Relaxed structures: Cmmm Nb5B6(010) on Fm-3m Cu(100)

5 cells of Nb5B6(010) on 8 of Cu(100), with [10-2] along [001]; the film is strained by +1.3% and −3.2% in the plane and +0.7% along its normal. The learned potential PET-MAD placed the film on the substrate, for up to three pairs of terminations. DFT then relaxed up to 6 Å on each side of the interface, with the rest of the substrate held and the rest of the film rigid, and the same atoms of each slab alone.

The interface (60 B, 56 Cu and 50 Nb atoms), relaxed in r2SCAN+rVV10:
166
Lattice="5.0479 5.0479 0 -5.0479 5.0479 0 0 0 48" pbc="T T F"
Cu 0 2.523 7.137
Cu -2.524 5.047 7.137
Cu 0 5.047 7.137
Cu 2.524 5.047 7.137
Cu -2.524 7.571 7.137
Cu 0 7.571 7.137
Cu 2.524 7.571 7.137
Cu 0 10.095 7.137
Cu 1.261 1.261 8.855
Cu -1.263 3.784 8.855
Cu 1.261 3.784 8.855
Cu 3.785 3.785 8.855
Cu -1.263 6.308 8.855
Cu 1.261 6.308 8.855
Cu 3.785 6.308 8.855
Cu 1.261 8.832 8.855
Cu 0.001 0.001 10.633
Cu -2.523 2.525 10.633
Cu 0.001 2.525 10.633
Cu 2.525 2.525 10.633
Cu -2.523 5.049 10.633
Cu 0.001 5.049 10.633
Cu 2.525 5.049 10.633
Cu 0.001 7.573 10.633
Cu -1.262 1.262 12.387
Cu 1.262 1.262 12.387
Cu -3.786 3.786 12.387
Cu -1.262 3.786 12.387
Cu 1.262 3.786 12.387
Cu 3.786 3.786 12.387
Cu -1.262 6.31 12.387
Cu 1.262 6.31 12.387
Cu 2.516 5.024 14.126
Cu 5.016 5.055 14.133
Cu -2.502 7.576 14.134
Cu -0.009 7.607 14.135
Cu 0.017 2.499 14.175
Cu -2.562 5.082 14.17
Cu 0.016 5.081 14.171
Cu 2.491 7.554 14.166
Cu -1.293 3.803 15.75
Cu 1.433 3.733 15.898
Cu 3.701 6.1 15.918
Cu -1.211 6.518 15.929
Cu 1.023 8.921 15.944
Cu 1.263 1.274 15.993
Cu 1.25 6.347 15.969
Cu 3.735 3.803 16.875
Cu -0.291 2.409 17.455
Cu -2.681 2.808 17.502
Cu 0.114 4.836 17.456
Cu -2.286 5.18 17.524
Cu -4.59 4.948 18.223
Cu 2.61 5.616 18.202
Cu 1.87 2.874 18.262
Cu -0.385 7.045 18.282
Nb -0.45 1.894 19.906
Nb 3.655 3.894 19.932
Nb 0.588 4.876 19.911
Nb -2.404 5.9 19.928
Nb 1.641 7.957 19.904
B 1.618 2.872 20.708
B -4.442 4.92 20.708
B 2.613 5.907 20.706
B -0.388 6.922 20.7
B -1.415 3.898 20.77
B 0.098 3.384 21.713
B -2.93 4.404 21.717
B 4.137 5.414 21.697
B 1.11 6.417 21.681
B -1.914 7.427 21.698
Nb 1.109 1.372 22.472
Nb -1.925 2.376 22.479
Nb 2.119 4.399 22.464
Nb -0.905 5.414 22.48
Nb 0.103 8.438 22.463
Nb 0.098 3.391 24.314
Nb -2.93 4.401 24.313
Nb 4.137 5.41 24.31
Nb 1.108 6.42 24.313
Nb -1.922 7.431 24.31
B 1.108 1.372 25.053
B -1.921 2.381 25.053
B 2.117 4.401 25.053
B -0.912 5.41 25.053
B 0.098 8.439 25.053
B -0.407 1.878 26.019
B 3.632 3.897 26.019
B 0.603 4.906 26.019
B -2.426 5.916 26.019
B 1.612 7.935 26.019
Nb 1.613 2.888 26.924
Nb -1.416 3.897 26.924
Nb -4.445 4.907 26.924
Nb 2.622 5.916 26.924
Nb -0.406 6.926 26.924
B -0.407 1.877 27.83
B 3.631 3.897 27.83
B 0.603 4.906 27.83
B -2.426 5.916 27.83
B 1.612 7.935 27.83
B 1.107 1.372 28.796
B -1.921 2.382 28.796
B 2.117 4.401 28.796
B -0.912 5.41 28.796
B 0.098 8.439 28.796
Nb 0.098 3.391 29.545
Nb -2.931 4.401 29.545
Nb 4.136 5.41 29.545
Nb 1.107 6.42 29.545
Nb -1.921 7.429 29.545
Nb 1.107 1.372 31.373
Nb -1.922 2.382 31.373
Nb 2.117 4.401 31.373
Nb -0.912 5.41 31.373
Nb 0.097 8.439 31.373
B 0.098 3.391 32.132
B -2.931 4.401 32.132
B 4.136 5.41 32.132
B 1.107 6.42 32.132
B -1.921 7.429 32.132
B 1.612 2.886 33.172
B -1.417 3.896 33.172
B -4.445 4.905 33.172
B 2.622 5.915 33.172
B -0.407 6.925 33.172
Nb -0.407 1.877 33.93
Nb 3.631 3.896 33.93
Nb 0.603 4.905 33.93
Nb -2.426 5.915 33.93
Nb 1.612 7.934 33.93
Nb 1.612 2.886 35.758
Nb -1.417 3.896 35.758
Nb -4.446 4.905 35.758
Nb 2.621 5.915 35.758
Nb -0.407 6.925 35.758
B -0.409 1.877 36.504
B 3.63 3.897 36.504
B 0.601 4.906 36.504
B -2.428 5.916 36.504
B 1.61 7.935 36.504
B 1.104 1.373 37.462
B -1.925 2.382 37.462
B 2.113 4.401 37.462
B -0.915 5.411 37.462
B 0.094 8.44 37.462
Nb 0.094 3.392 38.361
Nb -2.934 4.402 38.361
Nb 4.133 5.411 38.361
Nb 1.104 6.421 38.361
Nb -1.925 7.431 38.361
B 1.104 1.371 39.266
B -1.925 2.381 39.266
B 2.113 4.4 39.266
B -0.915 5.41 39.266
B 0.094 8.438 39.266
B -0.411 1.874 40.222
B 3.628 3.893 40.222
B 0.599 4.903 40.222
B -2.43 5.912 40.222
B 1.608 7.932 40.222
Nb 1.609 2.885 40.93
Nb -1.419 3.895 40.93
Nb -4.448 4.904 40.93
Nb 2.619 5.914 40.93
Nb -0.41 6.923 40.93

The strained slab of Cmmm Nb5B6(010) alone (60 B and 50 Nb atoms), relaxed in r2SCAN+rVV10:
110
Lattice="5.0479 5.0479 0 -5.0479 5.0479 0 0 0 34.56" pbc="T T F"
Nb -0.462 1.935 6.782
Nb 3.577 3.954 6.782
Nb 0.548 4.963 6.782
Nb -2.481 5.973 6.782
Nb 1.558 7.992 6.782
B 1.558 2.944 7.538
B -1.471 3.954 7.538
B -4.5 4.963 7.538
B 2.567 5.973 7.538
B -0.461 6.982 7.538
B 0.043 3.449 8.507
B -2.985 4.459 8.507
B 4.082 5.468 8.507
B 1.053 6.478 8.507
B -1.976 7.487 8.507
Nb 1.053 1.43 9.29
Nb -1.976 2.439 9.29
Nb 2.063 4.459 9.29
Nb -0.966 5.468 9.29
Nb 0.043 8.497 9.29
Nb 0.043 3.449 11.15
Nb -2.985 4.459 11.15
Nb 4.082 5.468 11.15
Nb 1.053 6.478 11.15
Nb -1.976 7.487 11.15
B 1.053 1.429 11.88
B -1.976 2.439 11.88
B 2.062 4.458 11.88
B -0.966 5.468 11.88
B 0.043 8.496 11.88
B -0.462 1.935 12.846
B 3.577 3.954 12.846
B 0.548 4.964 12.846
B -2.481 5.973 12.846
B 1.558 7.993 12.846
Nb 1.558 2.945 13.751
Nb -1.471 3.955 13.751
Nb -4.5 4.964 13.751
Nb 2.567 5.974 13.751
Nb -0.461 6.984 13.751
B -0.462 1.935 14.657
B 3.576 3.954 14.657
B 0.548 4.964 14.657
B -2.481 5.973 14.657
B 1.557 7.992 14.657
B 1.052 1.43 15.624
B -1.976 2.439 15.624
B 2.062 4.458 15.624
B -0.967 5.468 15.624
B 0.043 8.497 15.624
Nb 0.043 3.449 16.372
Nb -2.986 4.458 16.372
Nb 4.081 5.468 16.372
Nb 1.052 6.477 16.372
Nb -1.976 7.487 16.372
Nb 1.052 1.43 18.2
Nb -1.977 2.439 18.2
Nb 2.062 4.458 18.2
Nb -0.967 5.468 18.2
Nb 0.042 8.497 18.2
B 0.043 3.449 18.96
B -2.986 4.458 18.96
B 4.081 5.468 18.96
B 1.052 6.477 18.96
B -1.976 7.487 18.96
B 1.557 2.944 19.999
B -1.472 3.954 19.999
B -4.5 4.963 19.999
B 2.567 5.973 19.999
B -0.462 6.982 19.999
Nb -0.462 1.934 20.757
Nb 3.576 3.953 20.757
Nb 0.548 4.963 20.757
Nb -2.481 5.972 20.757
Nb 1.557 7.992 20.757
Nb 1.557 2.944 22.585
Nb -1.472 3.954 22.585
Nb -4.5 4.963 22.585
Nb 2.566 5.973 22.585
Nb -0.462 6.982 22.585
B -0.464 1.935 23.331
B 3.575 3.954 23.331
B 0.546 4.964 23.331
B -2.483 5.973 23.331
B 1.556 7.993 23.331
B 1.049 1.43 24.289
B -1.98 2.44 24.289
B 2.058 4.459 24.289
B -0.97 5.468 24.289
B 0.039 8.497 24.289
Nb 0.039 3.45 25.189
Nb -2.989 4.46 25.189
Nb 4.078 5.469 25.189
Nb 1.049 6.479 25.189
Nb -1.98 7.488 25.189
B 1.049 1.429 26.094
B -1.98 2.438 26.094
B 2.058 4.457 26.094
B -0.97 5.467 26.094
B 0.039 8.496 26.094
B -0.466 1.932 27.05
B 3.573 3.951 27.05
B 0.544 4.96 27.05
B -2.485 5.97 27.05
B 1.554 7.989 27.05
Nb 1.554 2.943 27.757
Nb -1.474 3.952 27.757
Nb -4.503 4.962 27.757
Nb 2.564 5.971 27.757
Nb -0.465 6.981 27.757

The interface (60 B, 56 Cu and 50 Nb atoms), relaxed in r2SCAN+rVV10:
166
Lattice="5.0479 5.0479 0 -5.0479 5.0479 0 0 0 48" pbc="T T F"
Cu 0 2.523 7.142
Cu -2.524 5.047 7.142
Cu 0 5.047 7.142
Cu 2.524 5.047 7.142
Cu -2.524 7.571 7.142
Cu 0 7.571 7.142
Cu 2.524 7.571 7.142
Cu 0 10.095 7.142
Cu 1.261 1.261 8.86
Cu -1.263 3.784 8.86
Cu 1.261 3.784 8.86
Cu 3.785 3.785 8.86
Cu -1.263 6.308 8.86
Cu 1.261 6.308 8.86
Cu 3.785 6.308 8.86
Cu 1.261 8.832 8.86
Cu 0.001 0.001 10.638
Cu -2.523 2.525 10.638
Cu 0.001 2.525 10.638
Cu 2.525 2.525 10.638
Cu -2.523 5.049 10.638
Cu 0.001 5.049 10.638
Cu 2.525 5.049 10.638
Cu 0.001 7.573 10.638
Cu -1.262 1.262 12.392
Cu 1.262 1.262 12.392
Cu -3.786 3.786 12.392
Cu -1.262 3.786 12.392
Cu 1.262 3.786 12.392
Cu 3.786 3.786 12.392
Cu -1.262 6.31 12.392
Cu 1.262 6.31 12.392
Cu 0.016 5.046 14.136
Cu 2.508 5.072 14.141
Cu -0.014 7.542 14.134
Cu 2.478 7.566 14.142
Cu -0.047 2.545 14.178
Cu 2.537 2.545 14.18
Cu -2.517 5.019 14.174
Cu 5.001 5.014 14.175
Cu 1.217 1.243 15.755
Cu 1.292 3.957 15.909
Cu -1.09 6.242 15.911
Cu 3.548 6.368 15.949
Cu 1.154 8.601 15.944
Cu -1.314 3.782 15.975
Cu 3.754 3.804 15.997
Cu 1.204 6.275 16.865
Cu -0.152 0.253 17.537
Cu 0.177 2.644 17.481
Cu -2.832 4.9 17.488
Cu -2.447 7.306 17.451
Cu -0.624 5.196 18.203
Cu 0.014 8.04 18.194
Cu -2.075 2.237 18.269
Cu 2.084 4.424 18.273
Nb 0.077 3.184 19.927
Nb -3.023 4.236 19.906
Nb 4.111 5.225 19.925
Nb 1.062 6.245 19.934
Nb -2.004 7.214 19.912
B -1.973 2.207 20.687
B 2.075 4.211 20.691
B -0.962 5.204 20.695
B 0.031 8.247 20.692
B 1.05 1.181 20.754
B -0.468 1.691 21.632
B 3.572 3.698 21.612
B 0.551 4.716 21.621
B -2.482 5.716 21.629
B 1.555 7.754 21.621
Nb 2.565 5.725 22.55
Nb -0.466 6.734 22.549
Nb 1.554 2.697 22.566
Nb -1.475 3.707 22.559
Nb -4.506 4.71 22.566
B 3.571 3.705 23.449
B 0.544 4.714 23.447
B 1.554 7.744 23.447
B -0.469 1.688 23.451
B -2.483 5.721 23.451
B 1.046 1.181 24.424
B -1.983 2.191 24.42
B 2.058 4.212 24.422
B -0.972 5.22 24.42
B 0.036 8.245 24.422
Nb 0.037 3.2 25.166
Nb -2.992 4.21 25.166
Nb 4.075 5.219 25.166
Nb 1.046 6.229 25.166
Nb -1.982 7.238 25.166
Nb 1.046 1.181 26.994
Nb -1.982 2.191 26.994
Nb 2.056 4.21 26.994
Nb -0.973 5.219 26.994
Nb 0.037 8.248 26.994
B 0.037 3.2 27.753
B -2.992 4.209 27.753
B 4.075 5.219 27.753
B 1.047 6.229 27.753
B -1.982 7.238 27.753
B 1.551 2.695 28.793
B -1.477 3.705 28.793
B -4.506 4.714 28.793
B 2.561 5.724 28.793
B -0.468 6.734 28.793
Nb -0.468 1.685 29.551
Nb 3.571 3.704 29.551
Nb 0.542 4.714 29.551
Nb -2.487 5.724 29.551
Nb 1.551 7.743 29.551
Nb 1.551 2.695 31.379
Nb -1.478 3.705 31.379
Nb -4.506 4.714 31.379
Nb 2.561 5.724 31.379
Nb -0.468 6.734 31.379
B -0.467 1.686 32.129
B 3.571 3.705 32.129
B 0.542 4.714 32.129
B -2.486 5.724 32.129
B 1.552 7.743 32.129
B 1.047 1.182 33.095
B -1.982 2.191 33.095
B 2.057 4.21 33.095
B -0.972 5.22 33.095
B 0.037 8.249 33.095
Nb 0.038 3.201 33.999
Nb -2.991 4.211 33.999
Nb 4.076 5.221 33.999
Nb 1.047 6.23 33.999
Nb -1.981 7.24 33.999
B 1.047 1.181 34.906
B -1.982 2.191 34.906
B 2.056 4.21 34.906
B -0.972 5.22 34.906
B 0.037 8.248 34.906
B -0.468 1.686 35.872
B 3.571 3.705 35.872
B 0.542 4.715 35.872
B -2.487 5.724 35.872
B 1.551 7.743 35.872
Nb 1.551 2.696 36.612
Nb -1.477 3.705 36.612
Nb -4.506 4.715 36.612
Nb 2.561 5.725 36.612
Nb -0.468 6.734 36.612
Nb -0.467 1.684 38.437
Nb 3.571 3.703 38.437
Nb 0.543 4.712 38.437
Nb -2.486 5.722 38.437
Nb 1.552 7.741 38.437
B 1.551 2.694 39.202
B -1.478 3.703 39.202
B -4.507 4.713 39.202
B 2.561 5.722 39.202
B -0.468 6.732 39.202
B 0.035 3.196 40.2
B -2.994 4.206 40.2
B 4.073 5.216 40.2
B 1.045 6.225 40.2
B -1.984 7.235 40.2
Nb 1.045 1.179 40.948
Nb -1.984 2.189 40.948
Nb 2.054 4.208 40.948
Nb -0.974 5.218 40.948
Nb 0.035 8.246 40.948

The strained slab of Cmmm Nb5B6(010) alone (60 B and 50 Nb atoms), relaxed in r2SCAN+rVV10:
110
Lattice="5.0479 5.0479 0 -5.0479 5.0479 0 0 0 34.56" pbc="T T F"
Nb -0.087 3.172 6.787
Nb -3.116 4.181 6.787
Nb 3.951 5.191 6.787
Nb 0.923 6.201 6.787
Nb -2.106 7.21 6.787
B 0.923 1.153 7.503
B -2.106 2.162 7.503
B 1.932 4.181 7.503
B -1.096 5.191 7.503
B -0.087 8.22 7.503
B -0.592 1.658 8.415
B 3.447 3.677 8.415
B 0.418 4.686 8.415
B -2.611 5.696 8.415
B 1.427 7.715 8.415
Nb 1.427 2.667 9.37
Nb -1.601 3.677 9.37
Nb -4.63 4.686 9.37
Nb 2.437 5.696 9.37
Nb -0.592 6.705 9.37
B -0.592 1.658 10.262
B 3.446 3.677 10.262
B 0.418 4.686 10.262
B -2.611 5.696 10.262
B 1.427 7.715 10.262
B 0.923 1.153 11.226
B -2.106 2.162 11.226
B 1.932 4.181 11.226
B -1.096 5.191 11.226
B -0.087 8.22 11.226
Nb -0.087 3.172 11.975
Nb -3.116 4.181 11.975
Nb 3.951 5.191 11.975
Nb 0.923 6.201 11.975
Nb -2.106 7.21 11.975
Nb 0.922 1.153 13.803
Nb -2.106 2.163 13.803
Nb 1.932 4.182 13.803
Nb -1.097 5.191 13.803
Nb -0.087 8.22 13.803
B -0.087 3.172 14.563
B -3.116 4.181 14.563
B 3.951 5.191 14.563
B 0.923 6.201 14.563
B -2.106 7.21 14.563
B 1.427 2.667 15.602
B -1.601 3.677 15.602
B -4.63 4.686 15.602
B 2.437 5.696 15.602
B -0.592 6.706 15.602
Nb -0.592 1.657 16.36
Nb 3.447 3.676 16.36
Nb 0.418 4.686 16.36
Nb -2.611 5.696 16.36
Nb 1.428 7.715 16.36
Nb 1.427 2.667 18.188
Nb -1.602 3.677 18.188
Nb -4.63 4.686 18.188
Nb 2.437 5.696 18.188
Nb -0.592 6.706 18.188
B -0.591 1.658 18.938
B 3.447 3.677 18.938
B 0.418 4.686 18.938
B -2.61 5.696 18.938
B 1.428 7.715 18.938
B 0.923 1.154 19.904
B -2.106 2.163 19.904
B 1.933 4.183 19.904
B -1.096 5.192 19.904
B -0.087 8.221 19.904
Nb -0.086 3.173 20.809
Nb -3.115 4.183 20.809
Nb 3.952 5.192 20.809
Nb 0.924 6.202 20.809
Nb -2.105 7.212 20.809
B 0.923 1.153 21.715
B -2.106 2.163 21.715
B 1.933 4.182 21.715
B -1.096 5.192 21.715
B -0.087 8.22 21.715
B -0.592 1.658 22.681
B 3.447 3.677 22.681
B 0.418 4.687 22.681
B -2.611 5.696 22.681
B 1.427 7.715 22.681
Nb 1.427 2.668 23.422
Nb -1.601 3.678 23.422
Nb -4.63 4.687 23.422
Nb 2.437 5.697 23.422
Nb -0.592 6.706 23.422
Nb -0.591 1.656 25.246
Nb 3.447 3.675 25.246
Nb 0.419 4.684 25.246
Nb -2.61 5.694 25.246
Nb 1.428 7.713 25.246
B 1.427 2.666 26.011
B -1.602 3.675 26.011
B -4.63 4.685 26.011
B 2.437 5.694 26.011
B -0.592 6.704 26.011
B -0.089 3.168 27.009
B -3.118 4.178 27.009
B 3.949 5.188 27.009
B 0.921 6.197 27.009
B -2.108 7.207 27.009
Nb 0.921 1.151 27.757
Nb -2.108 2.161 27.757
Nb 1.93 4.18 27.757
Nb -1.098 5.19 27.757
Nb -0.089 8.218 27.757
